Relaxed structures from a DFT study of Co on S's site in free-standing monolayer 2H-MoS2

They can include metastable forms and reference structures, such as a clean host or a free molecule. Learned potentials proposed many of the starting structures, and made any amorphous part.

A slab (CoMo36S71, charge +2, net moment 3 μB), relaxed in r2SCAN+rVV10:
108
Lattice="19.0338 0 0 -9.5169 16.4837 0 0 0 19" pbc="T T F"
S 0.001 1.838 7.756
S 3.198 1.834 7.797
S 15.838 1.834 7.797
S -1.607 4.595 7.8
S 1.609 4.595 7.799
S -7.956 15.573 7.843
S 7.958 15.573 7.843
S 6.352 1.841 7.875
S 9.518 1.841 7.889
S 12.683 1.841 7.874
S 4.766 4.591 7.878
S 7.934 4.59 7.897
S 11.102 4.59 7.897
S 14.27 4.591 7.878
S -3.183 7.323 7.889
S 0.001 7.337 7.865
S 3.185 7.323 7.889
S 6.351 7.334 7.905
S 9.518 7.336 7.911
S 12.685 7.334 7.905
S -4.767 10.074 7.905
S -1.591 10.072 7.89
S 1.593 10.072 7.89
S 4.769 10.074 7.905
S 7.936 10.08 7.912
S 11.099 10.08 7.912
S -6.359 12.825 7.897
S -3.177 12.817 7.89
S 0.001 12.818 7.889
S 3.179 12.817 7.89
S 6.361 12.825 7.897
S 9.518 12.826 7.9
S -4.755 15.563 7.866
S -1.584 15.57 7.882
S 1.586 15.57 7.882
S 4.757 15.563 7.866
Mo -1.571 2.742 9.295
Mo 1.573 2.742 9.295
Mo 3.149 0.018 9.385
Mo 6.338 0.008 9.426
Mo 9.518 0.005 9.437
Mo 12.697 0.008 9.426
Mo 15.886 0.018 9.386
Mo 0.001 0.077 9.371
Mo 4.747 2.75 9.413
Mo 7.928 2.752 9.443
Mo 11.108 2.752 9.443
Mo 14.289 2.75 9.413
Mo -3.161 5.475 9.428
Mo 0.001 5.461 9.374
Mo 3.162 5.475 9.428
Mo -1.587 8.23 9.435
Mo 1.589 8.23 9.435
Mo -3.174 10.989 9.449
Mo 0.001 10.984 9.442
Mo 3.176 10.989 9.449
Mo -4.767 13.745 9.437
Mo -1.589 13.739 9.439
Mo 1.59 13.739 9.439
Mo 4.768 13.745 9.437
Mo -7.943 13.766 9.444
Mo 7.945 13.765 9.444
Mo 6.343 5.497 9.451
Mo 9.518 5.5 9.458
Mo 12.693 5.497 9.451
Mo -4.757 8.239 9.457
Mo 4.759 8.239 9.457
Mo 7.932 8.248 9.466
Mo 11.104 8.248 9.466
Mo -6.35 11 9.46
Mo 6.351 11 9.461
Mo 9.518 11.002 9.466
S 3.096 1.835 10.921
S 15.939 1.835 10.921
S -1.519 4.486 10.943
S 1.52 4.486 10.944
S 6.323 1.835 10.982
S 9.518 1.833 10.994
S 12.712 1.835 10.982
S 4.745 4.566 10.986
S 7.926 4.576 11.005
S 11.109 4.576 11.005
S 14.291 4.566 10.985
S -3.158 7.302 10.993
S 0.001 7.283 10.963
S 3.16 7.302 10.993
S 6.34 7.323 11.014
S 9.518 7.328 11.018
S 12.695 7.323 11.013
S -4.756 10.077 11.008
S -1.583 10.061 10.994
S 1.585 10.062 10.995
S 4.758 10.077 11.008
S 7.931 10.084 11.019
S 11.105 10.084 11.019
S -3.177 12.83 10.994
S 0.001 12.822 10.991
S 3.179 12.83 10.994
S -6.353 12.85 11
S 6.355 12.85 11
S 9.518 12.85 11.008
S -4.786 15.593 10.967
S -1.594 15.576 10.986
S 1.596 15.576 10.986
S 4.787 15.593 10.967
S -7.963 15.662 10.957
S 7.965 15.662 10.957
Co 0.001 2.176 11.244

A slab (CoMo36S71, charge +2, net moment 3 μB), relaxed in r2SCAN+rVV10:
108
Lattice="19.0338 0 0 -9.5169 16.4837 0 0 0 19" pbc="T T F"
S -0.001 1.83 7.755
S 15.841 1.844 7.799
S 3.159 1.854 7.846
S -1.596 4.602 7.797
S 1.6 4.555 7.845
S -7.915 15.547 7.797
S 7.931 15.543 7.799
S 6.337 1.845 7.899
S 9.516 1.842 7.907
S 12.691 1.846 7.891
S 4.759 4.578 7.902
S 7.927 4.581 7.914
S 11.097 4.581 7.907
S 14.266 4.58 7.879
S -3.179 7.33 7.875
S 0.008 7.333 7.867
S 3.181 7.312 7.899
S 6.346 7.321 7.914
S 9.513 7.323 7.913
S 12.683 7.324 7.899
S -4.762 10.071 7.89
S -1.584 10.075 7.884
S 1.597 10.072 7.892
S 4.767 10.066 7.907
S 7.931 10.066 7.907
S 11.099 10.068 7.899
S -6.344 12.812 7.875
S -3.169 12.821 7.884
S 0.007 12.824 7.891
S 3.181 12.818 7.892
S 6.358 12.814 7.89
S 9.514 12.81 7.879
S -4.747 15.571 7.867
S -1.581 15.577 7.892
S 1.589 15.576 7.892
S 4.753 15.564 7.866
Mo 0.002 0.017 9.293
Mo -1.57 2.739 9.293
Mo 3.149 0.014 9.386
Mo 6.338 0.006 9.439
Mo 12.703 0.009 9.436
Mo 15.895 0.019 9.374
Mo 1.523 2.71 9.373
Mo 4.731 2.746 9.446
Mo 14.303 2.75 9.429
Mo -3.164 5.484 9.413
Mo 0.001 5.467 9.386
Mo 3.158 5.47 9.446
Mo -4.756 8.238 9.444
Mo -1.585 8.234 9.428
Mo 1.588 8.232 9.439
Mo -6.346 10.992 9.444
Mo -3.172 10.989 9.439
Mo 0.004 10.987 9.44
Mo -7.935 13.748 9.413
Mo -4.764 13.741 9.428
Mo -1.585 13.74 9.44
Mo 1.595 13.741 9.444
Mo 4.774 13.743 9.436
Mo 7.947 13.758 9.429
Mo 9.521 0.005 9.451
Mo 7.923 2.749 9.463
Mo 11.111 2.751 9.459
Mo 6.338 5.49 9.468
Mo 9.516 5.494 9.468
Mo 12.693 5.493 9.452
Mo 4.757 8.233 9.463
Mo 7.93 8.24 9.468
Mo 11.103 8.241 9.46
Mo 3.179 10.989 9.451
Mo 6.352 10.993 9.459
Mo 9.518 10.992 9.452
S 15.982 1.822 10.944
S -1.546 4.512 10.921
S -7.968 15.635 10.921
S 7.983 15.676 10.944
S 3.078 1.814 10.958
S 6.319 1.827 11.003
S 9.52 1.831 11.011
S 12.722 1.834 10.994
S 1.525 4.505 10.958
S 4.737 4.566 11.011
S 7.926 4.575 11.022
S 11.113 4.578 11.015
S 14.299 4.575 10.986
S -3.159 7.307 10.982
S -0.003 7.291 10.968
S 3.156 7.305 11.003
S 6.339 7.323 11.022
S 9.52 7.327 11.02
S 12.699 7.325 11.007
S -4.755 10.075 10.996
S -1.584 10.064 10.988
S 1.586 10.066 10.996
S 4.76 10.075 11.01
S 7.935 10.082 11.015
S 11.107 10.081 11.007
S -6.354 12.84 10.982
S -3.179 12.826 10.988
S 0.004 12.822 10.993
S 3.187 12.831 10.996
S 6.364 12.847 10.994
S 9.525 12.842 10.986
S -4.79 15.582 10.968
S -1.592 15.57 10.996
S 1.603 15.574 10.996
S 4.801 15.592 10.964
Co -0.304 1.656 11.245

A slab (CoMo36S71, charge +1, net moment 4 μB), relaxed in r2SCAN+rVV10:
108
Lattice="19.0338 0 0 -9.5169 16.4837 0 0 0 19" pbc="T T F"
S 0 1.849 7.823
S 3.25 1.799 7.811
S 15.785 1.799 7.812
S 6.373 1.827 7.906
S 9.518 1.828 7.921
S 12.663 1.827 7.908
S -1.592 4.618 7.874
S 1.592 4.619 7.873
S 4.774 4.596 7.911
S 7.939 4.59 7.93
S 11.096 4.59 7.93
S 14.261 4.596 7.912
S -3.187 7.326 7.944
S 0 7.337 7.94
S 3.188 7.326 7.944
S 6.353 7.343 7.948
S 12.681 7.342 7.948
S -3.174 12.804 7.942
S 0.001 12.802 7.941
S 3.175 12.804 7.942
S -4.744 15.543 7.91
S 4.746 15.543 7.911
S -7.968 15.58 7.913
S -1.579 15.551 7.922
S 1.581 15.551 7.923
S 7.968 15.58 7.913
S 9.517 7.344 7.95
S -4.769 10.077 7.958
S -1.591 10.063 7.952
S 1.592 10.063 7.952
S 4.77 10.077 7.957
S 7.938 10.088 7.962
S 11.097 10.088 7.962
S -6.363 12.827 7.951
S 6.363 12.827 7.951
S 9.517 12.833 7.959
Mo 1.671 2.703 9.313
Mo 17.362 2.702 9.315
Mo 3.169 0.008 9.434
Mo 15.866 0.007 9.435
Mo 4.77 2.745 9.441
Mo 14.267 2.746 9.442
Mo 0.001 0.104 9.452
Mo 7.937 2.747 9.477
Mo 11.099 2.747 9.478
Mo 0.001 5.487 9.459
Mo 3.18 5.473 9.473
Mo 6.351 5.496 9.487
Mo 9.518 5.501 9.494
Mo 12.684 5.497 9.488
Mo 15.856 5.474 9.474
Mo -1.591 8.225 9.504
Mo 1.591 8.225 9.503
Mo 4.764 8.241 9.51
Mo 14.271 8.241 9.51
Mo 7.935 8.251 9.513
Mo 11.1 8.251 9.513
Mo -6.351 11.001 9.516
Mo -3.175 10.982 9.509
Mo 0 10.976 9.505
Mo 3.176 10.982 9.509
Mo 6.352 11.001 9.516
Mo 9.517 11.007 9.522
Mo -4.76 13.735 9.49
Mo -1.586 13.728 9.491
Mo 1.587 13.728 9.492
Mo 4.762 13.736 9.491
Mo -7.942 13.77 9.505
Mo 7.942 13.77 9.505
Mo -3.168 16.48 9.467
Mo 0 16.479 9.479
Mo 3.169 16.48 9.468
S 3.149 1.82 10.973
S 6.338 1.83 11.018
S 9.517 1.828 11.035
S 12.697 1.831 11.018
S 15.886 1.819 10.976
S -1.555 4.481 11.019
S 1.555 4.482 11.017
S 4.765 4.557 11.023
S 7.933 4.573 11.043
S 11.102 4.573 11.043
S 14.271 4.558 11.024
S 0 7.297 11.044
S -4.77 15.582 11.016
S -1.589 15.57 11.035
S 1.59 15.569 11.036
S 4.771 15.583 11.017
S -7.954 15.67 11.016
S 7.955 15.669 11.017
S -3.174 7.294 11.052
S 3.175 7.294 11.051
S 6.349 7.319 11.061
S 9.517 7.325 11.065
S 12.686 7.319 11.061
S -4.762 10.075 11.068
S -1.588 10.059 11.062
S 1.589 10.059 11.062
S 4.763 10.075 11.068
S 7.933 10.083 11.075
S 11.102 10.084 11.075
S -3.174 12.824 11.053
S 0 12.817 11.052
S 3.175 12.824 11.054
S 6.351 12.849 11.06
S -6.35 12.85 11.06
S 9.517 12.855 11.07
Co 0.001 2.611 11.189

A slab (CoMo36S71, net moment 1 μB), relaxed in r2SCAN+rVV10:
108
Lattice="19.0338 0 0 -9.5169 16.4837 0 0 0 19" pbc="T T F"
S 0 1.838 7.841
S 3.208 1.828 7.858
S 6.356 1.834 7.934
S 9.517 1.833 7.949
S 12.679 1.834 7.935
S 15.829 1.828 7.862
S -1.597 4.597 7.873
S 1.596 4.601 7.87
S 4.768 4.585 7.933
S 14.268 4.585 7.935
S -3.179 7.329 7.944
S 0 7.334 7.933
S 3.179 7.331 7.942
S -6.349 12.817 7.948
S -3.171 12.814 7.949
S 3.171 12.814 7.947
S 6.349 12.816 7.945
S 9.518 12.82 7.947
S -7.924 15.555 7.879
S -4.743 15.557 7.923
S -1.581 15.564 7.943
S 1.581 15.564 7.943
S 4.743 15.557 7.922
S 7.925 15.554 7.879
S 7.935 4.583 7.953
S 11.101 4.583 7.953
S 6.349 7.331 7.957
S 9.518 7.33 7.963
S 12.686 7.331 7.959
S -4.762 10.073 7.96
S -1.588 10.073 7.951
S 1.588 10.073 7.95
S 4.763 10.073 7.958
S 7.933 10.075 7.962
S 11.102 10.075 7.963
S 0 12.816 7.95
Mo 0 0.033 9.393
Mo 3.165 0.012 9.443
Mo 15.869 0.01 9.443
Mo 1.604 2.732 9.37
Mo 17.432 2.729 9.377
Mo 6.344 0.002 9.489
Mo 9.517 -0.001 9.502
Mo 12.69 0.001 9.489
Mo 4.752 2.744 9.473
Mo 7.929 2.747 9.504
Mo 11.106 2.747 9.504
Mo 14.283 2.743 9.475
Mo -3.165 5.482 9.48
Mo 0 5.468 9.45
Mo 3.166 5.483 9.478
Mo 6.344 5.493 9.505
Mo 9.517 5.495 9.514
Mo 12.691 5.493 9.506
Mo -4.756 8.238 9.512
Mo -1.587 8.234 9.499
Mo 1.587 8.234 9.498
Mo 4.757 8.239 9.51
Mo 7.931 8.245 9.518
Mo 11.104 8.245 9.519
Mo -6.347 10.995 9.515
Mo -3.172 10.987 9.511
Mo 0 10.985 9.507
Mo 3.173 10.988 9.509
Mo 6.347 10.995 9.513
Mo 9.517 10.998 9.515
Mo -4.761 13.739 9.496
Mo -1.587 13.735 9.504
Mo 1.587 13.735 9.503
Mo 4.761 13.738 9.494
Mo -7.936 13.758 9.489
Mo 7.936 13.755 9.487
S 3.106 1.827 10.997
S 6.326 1.831 11.046
S 12.708 1.83 11.046
S 15.927 1.825 10.999
S -1.55 4.497 10.997
S 1.551 4.498 10.994
S 4.744 4.567 11.041
S 14.291 4.566 11.043
S 0.001 7.289 11.034
S -4.779 15.585 11.029
S 4.78 15.583 11.028
S -7.962 15.657 11.003
S 7.961 15.651 11
S 9.517 1.83 11.059
S 7.926 4.575 11.064
S 11.108 4.574 11.065
S -3.161 7.303 11.054
S 3.163 7.303 11.052
S 6.34 7.321 11.068
S 9.517 7.326 11.074
S 12.694 7.321 11.069
S -4.757 10.074 11.068
S -1.584 10.063 11.061
S 1.586 10.063 11.06
S 4.758 10.074 11.066
S 7.931 10.082 11.072
S 11.103 10.082 11.074
S -6.354 12.845 11.056
S -3.177 12.826 11.059
S 0.001 12.82 11.06
S 3.178 12.826 11.058
S 6.354 12.844 11.054
S 9.516 12.848 11.054
S -1.592 15.571 11.054
S 1.593 15.57 11.054
Co 0.015 1.809 11.159

A slab (CoMo36S71, net moment 3 μB), relaxed in r2SCAN+rVV10:
108
Lattice="19.0338 0 0 -9.5169 16.4837 0 0 0 19" pbc="T T F"
S 0 1.841 7.792
S 3.232 1.81 7.815
S 15.804 1.811 7.816
S -1.6 4.601 7.838
S 1.6 4.603 7.837
S 6.367 1.827 7.9
S 9.517 1.828 7.918
S 12.668 1.827 7.901
S 4.771 4.587 7.905
S 7.937 4.584 7.927
S 11.098 4.584 7.927
S 14.264 4.587 7.905
S -3.183 7.323 7.923
S 0 7.334 7.904
S 3.184 7.323 7.923
S 6.351 7.334 7.939
S 9.517 7.335 7.945
S 12.683 7.334 7.939
S -4.767 10.072 7.943
S -1.59 10.068 7.93
S 1.591 10.068 7.93
S 4.768 10.072 7.943
S -6.358 12.822 7.935
S -3.173 12.807 7.927
S 0 12.807 7.926
S 3.174 12.807 7.927
S 6.359 12.822 7.935
S 9.517 12.828 7.941
S -4.742 15.547 7.897
S 4.743 15.547 7.897
S -7.949 15.57 7.881
S -1.579 15.555 7.914
S 1.58 15.555 7.914
S 7.949 15.57 7.881
S 7.936 10.081 7.951
S 11.099 10.081 7.951
Mo 1.625 2.715 9.309
Mo 17.411 2.713 9.312
Mo 3.171 0.009 9.418
Mo 15.863 0.009 9.419
Mo -0.001 0.083 9.408
Mo 4.763 2.737 9.435
Mo 14.272 2.738 9.436
Mo 0 5.466 9.416
Mo 7.933 2.744 9.473
Mo 11.102 2.744 9.473
Mo 3.165 5.471 9.453
Mo 6.346 5.492 9.48
Mo 9.517 5.495 9.49
Mo 12.689 5.492 9.481
Mo 15.869 5.471 9.454
Mo -1.586 8.227 9.475
Mo 1.587 8.227 9.474
Mo 4.758 8.235 9.493
Mo 7.932 8.246 9.503
Mo 11.103 8.246 9.503
Mo 14.276 8.235 9.494
Mo -6.349 10.997 9.501
Mo -3.173 10.983 9.491
Mo 0 10.978 9.485
Mo 3.174 10.983 9.49
Mo 6.35 10.997 9.501
Mo 9.517 11.003 9.507
Mo -4.759 13.736 9.476
Mo -1.586 13.729 9.478
Mo 1.587 13.729 9.478
Mo 4.76 13.736 9.476
Mo -7.941 13.767 9.483
Mo 7.941 13.767 9.483
Mo -3.169 16.48 9.459
Mo 0 16.478 9.472
Mo 3.17 16.48 9.459
S 3.126 1.823 10.96
S 6.331 1.827 11.013
S 9.517 1.825 11.029
S 12.703 1.827 11.014
S 15.908 1.823 10.962
S -1.533 4.464 10.964
S 1.535 4.464 10.963
S 4.746 4.556 11.01
S 7.927 4.57 11.037
S 11.107 4.57 11.038
S 14.288 4.556 11.011
S -3.159 7.291 11.03
S 0 7.279 11.006
S 3.16 7.291 11.029
S 6.34 7.316 11.049
S 12.694 7.316 11.049
S -1.584 10.055 11.039
S 1.585 10.055 11.039
S -6.352 12.849 11.042
S -3.174 12.822 11.038
S 0 12.815 11.036
S 3.175 12.822 11.037
S 6.352 12.849 11.042
S 9.517 12.855 11.049
S -4.774 15.583 11.003
S -1.591 15.567 11.026
S 1.591 15.567 11.026
S 4.774 15.583 11.004
S -7.956 15.671 10.993
S 7.956 15.67 10.994
S 9.517 7.322 11.055
S -4.757 10.07 11.05
S 4.757 10.07 11.05
S 7.931 10.082 11.061
S 11.104 10.082 11.061
Co 0.004 2.107 11.208

A slab (CoMo36S71, charge +1, net moment 4 μB), relaxed in HSE06:
108
Lattice="18.902 0 0 -9.451 16.3696 0 0 0 19" pbc="T T F"
S 0 1.828 7.778
S 3.204 1.801 7.764
S 6.32 1.816 7.841
S 12.582 1.816 7.841
S 15.698 1.801 7.765
S -1.58 4.582 7.827
S 1.581 4.583 7.827
S -4.719 15.44 7.845
S 4.72 15.44 7.845
S -7.916 15.468 7.849
S 7.916 15.468 7.849
S 9.451 1.816 7.852
S 4.737 4.562 7.853
S 7.882 4.557 7.862
S 11.021 4.557 7.862
S 14.166 4.562 7.854
S -3.162 7.271 7.882
S 0 7.273 7.883
S 3.163 7.271 7.881
S 6.308 7.289 7.88
S 9.451 7.29 7.882
S 12.595 7.288 7.88
S -4.736 10.004 7.889
S -1.579 9.99 7.884
S 1.579 9.99 7.884
S 4.736 10.005 7.888
S 7.882 10.015 7.892
S 11.021 10.015 7.892
S -6.319 12.736 7.882
S -3.154 12.717 7.872
S 0 12.714 7.871
S 3.154 12.717 7.872
S 6.319 12.736 7.882
S 9.451 12.741 7.891
S -1.571 15.446 7.853
S 1.572 15.446 7.853
Mo 1.638 2.69 9.272
Mo 17.264 2.69 9.273
Mo 3.141 0.009 9.367
Mo 15.761 0.009 9.367
Mo 0 0.085 9.383
Mo 4.733 2.724 9.376
Mo 7.879 2.727 9.401
Mo 11.023 2.727 9.401
Mo 14.17 2.724 9.376
Mo 0 5.439 9.407
Mo 3.161 5.438 9.41
Mo 15.741 5.438 9.411
Mo 6.308 5.458 9.415
Mo 9.451 5.461 9.418
Mo 12.595 5.458 9.415
Mo -1.578 8.169 9.432
Mo 1.579 8.169 9.432
Mo 4.731 8.183 9.435
Mo 7.879 8.192 9.435
Mo 11.024 8.192 9.435
Mo 14.171 8.183 9.435
Mo -6.308 10.923 9.438
Mo -3.153 10.907 9.431
Mo 0 10.901 9.428
Mo 3.154 10.907 9.43
Mo 6.308 10.923 9.438
Mo 9.451 10.926 9.444
Mo -4.729 13.641 9.414
Mo -1.576 13.634 9.412
Mo 1.576 13.634 9.412
Mo 4.73 13.641 9.414
Mo -7.888 13.669 9.431
Mo 7.888 13.669 9.431
Mo -3.149 16.367 9.392
Mo 0 16.365 9.401
Mo 3.149 16.367 9.392
S 3.128 1.805 10.906
S 6.296 1.815 10.938
S 9.451 1.814 10.949
S 12.607 1.815 10.938
S 15.774 1.805 10.907
S 4.738 4.526 10.948
S 14.164 4.526 10.948
S -7.895 15.547 10.939
S -4.738 15.474 10.934
S -1.579 15.462 10.949
S 1.579 15.462 10.949
S 4.738 15.474 10.934
S 7.895 15.547 10.939
S -1.561 4.481 10.966
S 1.562 4.482 10.965
S 7.879 4.539 10.96
S 11.023 4.539 10.96
S -3.156 7.252 10.973
S 0 7.252 10.969
S 3.156 7.252 10.973
S 6.306 7.268 10.978
S 9.451 7.272 10.979
S 12.596 7.268 10.978
S -4.729 10.006 10.982
S -1.577 9.994 10.978
S 1.577 9.993 10.978
S 4.729 10.006 10.982
S 7.877 10.011 10.989
S 11.025 10.011 10.989
S -3.152 12.736 10.966
S 0 12.73 10.964
S 3.153 12.736 10.966
S -6.305 12.756 10.975
S 6.305 12.756 10.975
S 9.451 12.757 10.987
Co 0.002 2.646 11.236

A slab (CoMo36S71, net moment 1 μB), relaxed in HSE06:
108
Lattice="18.902 0 0 -9.451 16.3696 0 0 0 19" pbc="T T F"
S 0 1.823 7.799
S 3.182 1.815 7.81
S 15.72 1.816 7.812
S -1.585 4.57 7.82
S 1.584 4.569 7.82
S -7.871 15.447 7.828
S 7.872 15.448 7.83
S 6.31 1.822 7.88
S 9.451 1.821 7.893
S 12.592 1.821 7.881
S 4.733 4.553 7.88
S 7.879 4.551 7.896
S 11.023 4.55 7.896
S 14.169 4.553 7.88
S -3.156 7.28 7.885
S 0 7.285 7.877
S 3.156 7.279 7.886
S 6.304 7.279 7.9
S 9.451 7.279 7.904
S 12.598 7.279 7.899
S -4.729 10.004 7.899
S -1.576 10.005 7.892
S 1.578 10.005 7.893
S 4.729 10.004 7.9
S 7.877 10.005 7.903
S 11.025 10.005 7.902
S -6.304 12.728 7.888
S -3.148 12.727 7.89
S 0.001 12.729 7.893
S 3.15 12.727 7.891
S 6.305 12.729 7.89
S 9.451 12.73 7.889
S -4.713 15.452 7.868
S -1.57 15.458 7.887
S 1.571 15.458 7.887
S 4.714 15.452 7.87
Mo 0.002 0.024 9.34
Mo 1.591 2.715 9.316
Mo 17.311 2.718 9.316
Mo 3.14 0.009 9.384
Mo 6.3 0.002 9.425
Mo 9.451 0 9.438
Mo 12.603 0.002 9.427
Mo 15.762 0.01 9.386
Mo 4.718 2.724 9.413
Mo 7.874 2.728 9.439
Mo 11.028 2.728 9.44
Mo 14.184 2.725 9.413
Mo -3.145 5.448 9.415
Mo 0 5.436 9.39
Mo 3.144 5.446 9.416
Mo 6.299 5.456 9.441
Mo 9.451 5.457 9.448
Mo 12.602 5.456 9.44
Mo -4.724 8.183 9.444
Mo -1.576 8.18 9.432
Mo 1.576 8.179 9.433
Mo 4.724 8.182 9.445
Mo -6.303 10.918 9.446
Mo -3.15 10.913 9.442
Mo 0 10.91 9.441
Mo 3.151 10.913 9.444
Mo 6.303 10.918 9.447
Mo 9.451 10.919 9.447
Mo -4.728 13.643 9.429
Mo -1.576 13.641 9.438
Mo 1.577 13.641 9.438
Mo 4.729 13.644 9.431
Mo -7.881 13.657 9.424
Mo 7.882 13.658 9.425
Mo 7.876 8.187 9.452
Mo 11.026 8.187 9.451
S 3.089 1.813 10.932
S 15.813 1.815 10.933
S -1.544 4.479 10.928
S 1.542 4.476 10.928
S -7.9 15.531 10.936
S 7.903 15.533 10.937
S 6.284 1.818 10.974
S 9.451 1.818 10.987
S 12.619 1.819 10.975
S 4.712 4.536 10.97
S 7.871 4.544 10.991
S 11.031 4.544 10.991
S 14.19 4.537 10.97
S 0 7.245 10.962
S -3.141 7.257 10.979
S 3.141 7.256 10.98
S 6.296 7.271 10.994
S 9.451 7.275 10.998
S 12.606 7.272 10.994
S -4.724 10.004 10.992
S -1.574 9.995 10.986
S 1.574 9.995 10.987
S 4.725 10.004 10.993
S 7.876 10.01 10.997
S 11.027 10.011 10.997
S -3.155 12.737 10.984
S 0 12.732 10.986
S 3.155 12.737 10.985
S -6.308 12.752 10.981
S 6.309 12.752 10.982
S 9.452 12.753 10.981
S -4.745 15.474 10.956
S -1.581 15.463 10.981
S 1.581 15.463 10.982
S 4.746 15.475 10.958
Co 0.005 1.781 11.201

A slab (CoMo36S71, net moment 3 μB), relaxed in HSE06:
108
Lattice="18.902 0 0 -9.451 16.3696 0 0 0 19" pbc="T T F"
S 0 1.831 7.768
S 3.201 1.807 7.786
S 15.701 1.807 7.786
S -1.587 4.571 7.808
S 1.587 4.57 7.808
S -7.895 15.464 7.842
S 7.896 15.464 7.842
S 6.319 1.818 7.862
S 9.451 1.819 7.877
S 12.583 1.818 7.862
S 4.736 4.558 7.869
S 7.881 4.555 7.886
S 11.022 4.555 7.886
S 14.166 4.558 7.868
S -3.159 7.275 7.884
S 0 7.283 7.869
S 3.16 7.275 7.884
S 6.306 7.285 7.897
S 9.451 7.286 7.903
S 12.596 7.285 7.897
S -4.733 10.005 7.901
S -1.579 10.001 7.889
S 1.579 10.001 7.889
S 4.734 10.005 7.901
S 7.88 10.012 7.907
S 11.022 10.012 7.907
S -6.314 12.735 7.893
S -3.151 12.722 7.885
S 0 12.723 7.885
S 3.152 12.722 7.885
S 6.314 12.735 7.893
S 9.451 12.74 7.899
S -4.712 15.445 7.858
S 4.713 15.445 7.858
S -1.569 15.452 7.873
S 1.57 15.452 7.873
Mo 1.609 2.698 9.281
Mo 17.293 2.698 9.28
Mo 3.146 0.012 9.374
Mo 6.303 0 9.411
Mo 12.599 0 9.411
Mo 15.756 0.012 9.374
Mo 0 0.075 9.362
Mo 4.729 2.722 9.393
Mo 7.877 2.728 9.425
Mo 11.025 2.728 9.425
Mo 14.174 2.722 9.393
Mo 0 5.431 9.377
Mo 3.145 5.438 9.409
Mo 15.757 5.439 9.409
Mo 6.302 5.457 9.433
Mo 9.451 5.46 9.441
Mo 12.601 5.457 9.432
Mo -4.725 8.181 9.444
Mo -1.576 8.174 9.428
Mo 1.576 8.174 9.428
Mo 4.725 8.181 9.444
Mo -3.151 10.91 9.44
Mo 0 10.906 9.435
Mo 3.151 10.91 9.44
Mo -4.727 13.644 9.426
Mo -1.575 13.638 9.429
Mo 1.576 13.638 9.429
Mo 4.728 13.644 9.426
Mo -7.886 13.671 9.434
Mo 7.886 13.671 9.434
Mo 0 16.367 9.423
Mo 7.877 8.191 9.452
Mo 11.026 8.191 9.452
Mo -6.305 10.923 9.45
Mo 6.305 10.923 9.45
Mo 9.451 10.927 9.456
S 3.108 1.811 10.915
S 15.794 1.811 10.915
S -1.532 4.448 10.915
S 1.533 4.448 10.915
S -4.74 15.477 10.948
S 4.741 15.477 10.948
S -7.898 15.556 10.939
S 7.898 15.557 10.939
S 6.289 1.817 10.959
S 9.451 1.815 10.972
S 12.613 1.817 10.959
S 4.716 4.529 10.958
S 7.873 4.541 10.981
S 11.03 4.541 10.981
S 14.187 4.529 10.958
S -3.14 7.248 10.975
S 0 7.236 10.954
S 3.14 7.248 10.975
S 6.297 7.269 10.992
S 9.451 7.275 10.997
S 12.605 7.269 10.991
S -4.724 10.004 10.992
S -1.573 9.991 10.982
S 1.574 9.991 10.982
S 4.724 10.004 10.992
S 7.875 10.014 11.002
S 11.027 10.014 11.001
S -3.152 12.737 10.979
S 0 12.73 10.978
S 3.153 12.737 10.979
S -6.307 12.76 10.984
S 6.307 12.76 10.984
S 9.451 12.764 10.992
S -1.579 15.463 10.969
S 1.58 15.463 10.969
Co 0 2.048 11.232
